Relaxed structures: Fm-3m Ir(100) on I41/amd Mo2N(001)

5 cells of Ir(100) on 2 of Mo2N(001), with [031] along [110]; the film is strained by −0.7% and −0.7% in the plane and +0.6% along its normal. The learned potential PET-MAD placed the film on the substrate, for up to three pairs of terminations. DFT then relaxed up to 6 Å on each side of the interface, with the rest of the substrate held and the rest of the film rigid, and the same atoms of each slab alone.

The interface (Ir35Mo24N12), relaxed in r2SCAN+rVV10:
71
Lattice="4.2552 4.2552 0 -4.2552 4.2552 0 0 0 38.4" pbc="T T F"
N -0.026 2.052 7.275
N -0.026 6.308 7.275
Mo -2.152 2.256 7.57
Mo 2.103 2.256 7.57
Mo -0.014 4.224 7.617
Mo -0.014 8.479 7.617
Mo -2.151 4.263 9.326
Mo 2.104 4.263 9.326
Mo -0.029 2.08 9.444
Mo -0.03 6.335 9.444
N 2.089 2.107 9.566
N 2.089 6.362 9.566
Mo -0.034 4.277 11.371
Mo 4.221 4.277 11.371
N -2.178 4.256 11.452
N 2.077 4.256 11.452
Mo -2.111 2.131 11.636
Mo -2.111 6.386 11.636
Mo -0.01 2.123 13.277
Mo 0.012 6.385 13.347
Mo -2.126 4.231 13.532
N 0.003 4.249 13.472
N -4.249 4.254 13.477
Mo 2.132 4.26 13.526
Mo 2.126 2.153 15.205
N 0.009 2.107 15.329
Mo 2.132 6.374 15.328
N 0.012 6.374 15.482
Mo -0.007 4.238 15.592
Mo 0.009 8.499 15.618
N 2.126 2.138 17.2
Mo 2.2 4.198 17.373
Mo -2.116 4.284 17.37
Mo 0.014 2.178 17.464
N 2.12 6.385 17.452
Mo -0.047 6.203 17.625
Ir -2.499 2.546 19.521
Ir 0.934 4.206 19.633
Ir -0.784 7.642 19.715
Ir 0.118 1.633 19.799
Ir -1.579 5.052 19.753
Ir 1.815 2.52 21.593
Ir -0.75 3.352 21.612
Ir -3.279 4.159 21.601
Ir 2.618 5.064 21.604
Ir 0.126 5.919 21.596
Ir 0.101 1.648 23.508
Ir -2.448 2.502 23.547
Ir 0.951 4.203 23.529
Ir -1.599 5.058 23.519
Ir -0.748 7.613 23.525
Ir 1.805 2.504 25.452
Ir -0.748 3.355 25.452
Ir -3.301 4.206 25.452
Ir 2.656 5.057 25.452
Ir 0.103 5.908 25.452
Ir 0.103 1.651 27.392
Ir -2.45 2.502 27.392
Ir 0.954 4.204 27.392
Ir -1.599 5.055 27.392
Ir -0.748 7.608 27.392
Ir 1.807 2.5 29.327
Ir -0.747 3.351 29.327
Ir -3.3 4.202 29.327
Ir 2.658 5.053 29.327
Ir 0.104 5.904 29.327
Ir 0.107 1.647 31.166
Ir -2.446 2.498 31.166
Ir 0.958 4.201 31.166
Ir -1.595 5.052 31.166
Ir -0.744 7.605 31.166

The strained slab of Fm-3m Ir(100) alone (Ir35), relaxed in r2SCAN+rVV10:
35
Lattice="4.2552 4.2552 0 -4.2552 4.2552 0 0 0 25.6" pbc="T T F"
Ir 0.087 1.718 7.086
Ir -2.466 2.569 7.086
Ir 0.938 4.271 7.086
Ir -1.615 5.122 7.086
Ir -0.764 7.676 7.087
Ir 1.787 2.57 8.924
Ir -0.766 3.422 8.925
Ir -3.319 4.272 8.925
Ir 2.638 5.124 8.924
Ir 0.085 5.975 8.924
Ir 0.084 1.721 10.862
Ir -2.469 2.571 10.862
Ir 0.935 4.273 10.862
Ir -1.618 5.125 10.862
Ir -0.767 7.678 10.863
Ir 1.786 2.574 12.8
Ir -0.767 3.425 12.8
Ir -3.32 4.276 12.8
Ir 2.637 5.127 12.8
Ir 0.084 5.978 12.8
Ir 0.084 1.721 14.739
Ir -2.469 2.572 14.739
Ir 0.935 4.274 14.739
Ir -1.618 5.125 14.739
Ir -0.767 7.678 14.739
Ir 1.787 2.57 16.675
Ir -0.766 3.421 16.675
Ir -3.319 4.272 16.675
Ir 2.638 5.123 16.675
Ir 0.085 5.974 16.675
Ir 0.088 1.718 18.514
Ir -2.466 2.569 18.514
Ir 0.939 4.271 18.514
Ir -1.615 5.122 18.514
Ir -0.763 7.675 18.514
